Relaxed structures: I-42d SiO2(100) on F-43m ScNiSb(110)

3 cells of SiO2(100) on 4 of ScNiSb(110), with [011] along [1-10]; the film is strained by +1.4% and −4.0% in the plane and +1.3% along its normal. The learned potential PET-MAD placed the film on the substrate, for up to three pairs of terminations. DFT then relaxed up to 6 Å on each side of the interface, with the rest of the substrate held and the rest of the film rigid, and the same atoms of each slab alone.

The interface (44 Ni, 96 O, 44 Sb, 44 Sc and 48 Si atoms), relaxed in r2SCAN+rVV10:
276
Lattice="8.5783 0 0 0 12.1315 0 0 0 56" pbc="T T F"
Sb 0 3.015 6.701
Sb 4.29 3.015 6.701
Sb 0 9.081 6.701
Sb 4.29 9.081 6.701
Sc 0.001 6.031 6.903
Sc 4.29 6.031 6.903
Sc 0.001 12.096 6.903
Sc 4.29 12.096 6.903
Ni 2.144 4.454 7.003
Ni 6.434 4.454 7.003
Ni 2.144 10.52 7.003
Ni 6.434 10.52 7.003
Sb 2.144 0.01 8.983
Sb 6.433 0.01 8.983
Ni 0 1.508 8.998
Ni 4.289 1.508 8.998
Sc 2.147 3.027 8.953
Sc 6.436 3.027 8.953
Sb 2.144 6.076 8.983
Sb 6.433 6.076 8.983
Ni 0 7.574 8.998
Ni 4.289 7.574 8.998
Sc 2.147 9.093 8.953
Sc 6.436 9.093 8.953
Sc 0.002 0.001 11.118
Sc 4.291 0.001 11.118
Sb 4.288 3.034 11.116
Sb 8.577 3.034 11.116
Ni 2.144 4.547 11.118
Ni 6.433 4.547 11.118
Sc 0.002 6.067 11.118
Sc 4.291 6.067 11.118
Sb 4.288 9.1 11.116
Sb 8.577 9.1 11.116
Ni 2.144 10.612 11.118
Ni 6.433 10.612 11.118
Sb 2.145 0 13.244
Sb 6.434 0 13.244
Ni 0 1.516 13.244
Ni 4.289 1.516 13.244
Sc 2.145 3.033 13.244
Sc 6.434 3.033 13.244
Sb 2.145 6.066 13.244
Sb 6.434 6.066 13.244
Ni 0 7.582 13.244
Ni 4.289 7.582 13.244
Sc 2.145 9.099 13.244
Sc 6.434 9.099 13.244
Sc 0 0 15.389
Sc 4.289 0 15.389
Sb 0 3.033 15.389
Sb 4.289 3.033 15.389
Ni 2.145 4.549 15.389
Ni 6.434 4.549 15.389
Sc 0 6.066 15.389
Sc 4.289 6.066 15.389
Sb 0 9.099 15.389
Sb 4.289 9.099 15.389
Ni 2.145 10.615 15.389
Ni 6.434 10.615 15.389
Sb 2.145 0 17.533
Sb 6.434 0 17.533
Ni 0 1.516 17.533
Ni 4.289 1.516 17.533
Sc 2.145 3.033 17.533
Sc 6.434 3.033 17.533
Sb 2.145 6.066 17.533
Sb 6.434 6.066 17.533
Ni 0 7.582 17.533
Ni 4.289 7.582 17.533
Sc 2.145 9.099 17.533
Sc 6.434 9.099 17.533
Sc 0 0 19.678
Sc 4.289 0 19.678
Sb 0 3.033 19.678
Sb 4.289 3.033 19.678
Ni 2.145 4.549 19.678
Ni 6.434 4.549 19.678
Sc 0 6.066 19.678
Sc 4.289 6.066 19.678
Sb 0 9.099 19.678
Sb 4.289 9.099 19.678
Ni 2.145 10.615 19.678
Ni 6.434 10.615 19.678
Sb 2.145 0 21.822
Sb 6.434 0 21.822
Ni 0 1.516 21.822
Ni 4.289 1.516 21.822
Sc 2.145 3.033 21.822
Sc 6.434 3.033 21.822
Sb 2.145 6.066 21.822
Sb 6.434 6.066 21.822
Ni 0 7.582 21.822
Ni 4.289 7.582 21.822
Sc 2.145 9.099 21.822
Sc 6.434 9.099 21.822
Ni 6.425 4.507 23.937
Sc 0.015 6.041 23.945
Sc 4.264 6.034 23.939
Sb 4.3 9.104 23.925
Sb 8.576 9.112 23.922
Ni 2.147 10.648 23.95
Sc 4.299 0.006 24.023
Sc 8.571 0.008 23.994
Sb 0 3.013 23.988
Sb 4.275 3.009 23.981
Ni 2.14 4.518 23.977
Ni 6.436 10.643 23.964
Sb 6.417 6.038 26.006
Ni 4.309 7.524 26.014
Ni 8.553 7.571 26.023
Sc 2.159 9.028 25.998
Sc 6.444 9.068 26.042
Sc 6.365 2.984 26.139
Sb 2.132 6.064 26.145
Sb 2.127 12.114 26.149
Ni 0.011 1.531 26.199
Ni 4.258 1.488 26.236
Sc 2.188 3.05 26.175
Sb 6.46 12.116 26.205
Sb 0.001 3.299 28.045
Sb 0.016 9.211 28.039
Ni 6.406 4.504 28.059
Sb 4.335 9.077 28.05
Ni 2.137 10.445 28.072
Sc 4.365 6.223 28.343
Sc 8.38 6.25 28.312
Ni 6.486 10.603 28.32
Sb 4.21 3.192 28.414
Ni 2.032 4.845 28.424
Sc 4.342 12.028 28.42
Sc 0.022 0.049 28.506
O 6.235 6.316 29.314
O 0.493 1.753 29.611
O 2.784 11.309 29.679
O 8.427 6.394 30.489
Si 6.434 10.102 30.528
O 4.554 0.457 30.618
Si 1.349 5.518 30.57
Si 6.865 6.926 30.7
O 6.848 8.512 30.726
Si 4.079 2.026 30.757
Si 1.004 2.47 30.995
Si 3.695 11.198 31.009
O 0.838 4.06 31.138
O 4.877 10.118 31.171
O 2.547 2.053 31.273
O 7.401 10.769 31.706
O 5.072 2.486 31.921
O 2.042 6.224 31.883
O 6.094 6.401 32.003
O 0.022 1.892 32.095
O 2.785 11.162 32.312
O 1.822 8.654 32.825
O 4.521 4.635 33.069
Si 2.275 7.132 33.205
Si 7.664 11.18 33.237
Si 5.137 6.1 33.269
Si 5.158 3.191 33.369
Si 2.058 10.166 33.366
O 7.039 0.529 33.455
Si 7.817 1.915 33.48
O 3.895 7.113 33.483
O 0.645 10.912 33.641
O 6.747 3.112 33.737
O 6.822 10.474 34.388
O 4.247 2.593 34.546
O 1.432 6.654 34.526
O 0.379 1.816 34.613
O 6.096 5.925 34.556
O 3.064 9.963 34.621
O 3.752 0.212 35.275
O 0.882 4.255 35.269
O 6.625 8.285 35.326
Si 3.741 1.728 35.807
Si 0.883 2.739 35.807
Si 0.882 5.772 35.807
Si 6.602 6.782 35.807
Si 6.6 9.816 35.807
Si 3.742 10.826 35.807
O 2.311 2.232 36.357
O 8.03 6.276 36.357
O 5.171 10.319 36.357
O 4.774 1.787 37.043
O 8.427 2.68 37.043
O 1.915 5.831 37.043
O 5.567 6.724 37.043
O 7.634 9.875 37.043
O 2.708 10.768 37.043
O 8.033 0.211 37.736
O 5.173 4.255 37.736
O 2.314 8.299 37.736
Si 8.03 1.728 38.282
Si 5.172 2.739 38.282
Si 5.171 5.772 38.282
Si 2.312 6.782 38.282
Si 2.311 9.816 38.282
Si 8.031 10.826 38.282
O 6.6 2.232 38.831
O 3.741 6.276 38.831
O 0.881 10.319 38.831
O 0.485 1.787 39.518
O 4.138 2.68 39.517
O 6.204 5.831 39.518
O 1.278 6.724 39.517
O 3.345 9.875 39.518
O 6.997 10.768 39.517
O 3.744 0.211 40.211
O 0.884 4.255 40.211
O 6.603 8.299 40.211
Si 3.741 1.728 40.757
Si 0.883 2.739 40.757
Si 0.882 5.772 40.757
Si 6.602 6.782 40.757
Si 6.6 9.816 40.757
Si 3.742 10.826 40.757
O 2.311 2.232 41.306
O 8.03 6.276 41.306
O 5.171 10.319 41.306
O 4.774 1.787 41.993
O 8.427 2.68 41.992
O 1.915 5.831 41.993
O 5.567 6.724 41.992
O 7.634 9.875 41.993
O 2.708 10.768 41.992
O 8.033 0.211 42.685
O 5.173 4.255 42.685
O 2.314 8.299 42.685
Si 8.03 1.728 43.231
Si 5.172 2.739 43.231
Si 5.171 5.772 43.231
Si 2.312 6.782 43.231
Si 2.311 9.816 43.231
Si 8.031 10.826 43.231
O 6.6 2.232 43.781
O 3.741 6.276 43.781
O 0.881 10.319 43.781
O 0.48 1.794 44.478
O 4.126 2.664 44.459
O 6.199 5.838 44.478
O 1.267 6.707 44.459
O 3.34 9.882 44.478
O 6.986 10.751 44.459
O 3.872 0.196 45.245
O 1.012 4.24 45.245
O 6.731 8.283 45.245
Si 3.822 1.732 45.745
Si 0.951 2.709 45.713
Si 0.963 5.776 45.745
Si 6.67 6.753 45.713
Si 6.682 9.819 45.745
Si 3.811 10.796 45.713
O 2.344 2.141 46.275
O 8.062 6.184 46.275
O 5.203 10.228 46.275
O 4.937 1.926 46.896
O 8.393 2.678 46.914
O 2.078 5.97 46.896
O 5.533 6.722 46.914
O 7.797 10.014 46.896
O 2.674 10.765 46.914
O 8.139 0.248 47.866
Si 7.613 1.709 47.882
O 5.279 4.291 47.866
Si 4.753 5.753 47.882
O 2.42 8.335 47.866
Si 1.894 9.797 47.882
Si 4.922 2.697 48.381
Si 2.063 6.741 48.381
Si 7.782 10.785 48.381
O 6.509 2.264 48.835
O 3.65 6.308 48.835
O 0.79 10.352 48.835
O 3.727 2.569 49.304
O 0.867 6.613 49.304
O 6.586 10.656 49.304

The strained slab of I-42d SiO2(100) alone (96 O and 48 Si atoms), relaxed in r2SCAN+rVV10:
144
Lattice="8.5783 0 0 0 12.1315 0 0 0 33.6" pbc="T T F"
O 8.477 1.394 7.175
O 5.585 5.457 7.175
O 2.714 9.499 7.204
O 1.557 3.624 7.726
O 7.27 7.665 7.721
O 4.404 11.715 7.717
Si 1.061 2.046 7.884
Si 6.769 6.089 7.871
Si 3.904 10.138 7.88
O 7.967 5.181 8.515
O 5.109 9.229 8.508
O 2.257 1.149 8.55
Si 3.607 0.372 8.88
Si 0.738 4.414 8.871
Si 6.455 8.458 8.868
O 0.31 2.843 9.579
O 6.036 6.889 9.58
O 3.186 10.934 9.59
O 4.541 1.451 9.655
O 1.654 5.502 9.655
O 7.372 9.546 9.653
O 7.935 0.208 10.023
O 5.089 4.249 10.023
O 2.224 8.293 10.026
Si 7.949 10.786 10.549
Si 8.08 1.742 10.563
Si 5.098 2.697 10.556
Si 5.223 5.786 10.558
Si 2.232 6.74 10.553
Si 2.363 9.829 10.56
O 6.639 2.355 10.902
O 3.774 6.388 10.883
O 0.916 10.442 10.876
O 0.406 1.703 11.908
O 4.201 2.681 11.909
O 6.12 5.75 11.907
O 1.345 6.726 11.912
O 3.255 9.791 11.913
O 7.066 10.769 11.912
O 3.73 0.171 12.53
O 0.868 4.215 12.53
O 6.588 8.258 12.53
Si 3.732 1.688 13.094
Si 0.873 2.698 13.094
Si 0.872 5.732 13.094
Si 6.592 6.742 13.094
Si 6.591 9.775 13.094
Si 3.733 10.786 13.094
O 2.302 2.191 13.643
O 8.021 6.235 13.643
O 5.161 10.279 13.643
O 4.765 1.747 14.33
O 8.417 2.64 14.33
O 1.905 5.79 14.33
O 5.558 6.683 14.33
O 7.624 9.834 14.33
O 2.699 10.727 14.33
O 8.023 0.171 15.023
O 5.164 4.215 15.023
O 2.304 8.259 15.023
Si 8.021 1.688 15.569
Si 5.163 2.698 15.569
Si 5.161 5.732 15.569
Si 2.303 6.742 15.569
Si 2.302 9.775 15.569
Si 8.022 10.786 15.569
O 6.591 2.191 16.118
O 3.731 6.235 16.118
O 0.872 10.279 16.118
O 0.476 1.747 16.805
O 4.128 2.64 16.804
O 6.195 5.79 16.805
O 1.269 6.683 16.804
O 3.335 9.834 16.805
O 6.988 10.727 16.804
O 3.734 0.171 17.497
O 0.875 4.215 17.497
O 6.593 8.259 17.497
Si 3.732 1.688 18.044
Si 0.873 2.698 18.044
Si 0.872 5.732 18.044
Si 6.592 6.742 18.044
Si 6.591 9.775 18.044
Si 3.733 10.786 18.044
O 2.302 2.191 18.593
O 8.021 6.235 18.593
O 5.161 10.279 18.593
O 4.765 1.747 19.279
O 8.417 2.64 19.279
O 1.905 5.79 19.279
O 5.558 6.683 19.279
O 7.624 9.834 19.279
O 2.699 10.727 19.279
O 8.023 0.171 19.972
O 5.164 4.215 19.972
O 2.304 8.259 19.972
Si 8.021 1.688 20.518
Si 5.163 2.698 20.518
Si 5.161 5.732 20.518
Si 2.303 6.742 20.518
Si 2.302 9.775 20.518
Si 8.022 10.786 20.518
O 6.591 2.191 21.068
O 3.731 6.235 21.068
O 0.872 10.279 21.068
O 4.117 2.623 21.746
O 1.257 6.667 21.746
O 6.976 10.711 21.746
O 0.471 1.754 21.765
O 6.19 5.797 21.765
O 3.33 9.841 21.765
O 3.862 0.155 22.532
O 1.003 4.199 22.532
O 6.721 8.243 22.532
Si 3.813 1.691 23.032
Si 0.942 2.668 23
Si 0.954 5.735 23.032
Si 6.66 6.712 23
Si 6.673 9.779 23.032
Si 3.801 10.756 23
O 2.334 2.1 23.562
O 8.053 6.144 23.562
O 5.194 10.188 23.562
O 4.928 1.886 24.183
O 8.383 2.637 24.201
O 2.068 5.929 24.183
O 5.524 6.681 24.201
O 7.787 9.973 24.183
O 2.664 10.725 24.201
O 8.13 0.207 25.153
Si 7.604 1.668 25.168
O 5.27 4.251 25.153
Si 4.744 5.712 25.168
O 2.411 8.295 25.153
Si 1.885 9.756 25.168
Si 4.913 2.657 25.668
Si 2.053 6.701 25.668
Si 7.772 10.744 25.668
O 6.5 2.224 26.122
O 3.64 6.268 26.122
O 0.781 10.312 26.122
O 3.717 2.528 26.591
O 0.858 6.572 26.591
O 6.577 10.616 26.591
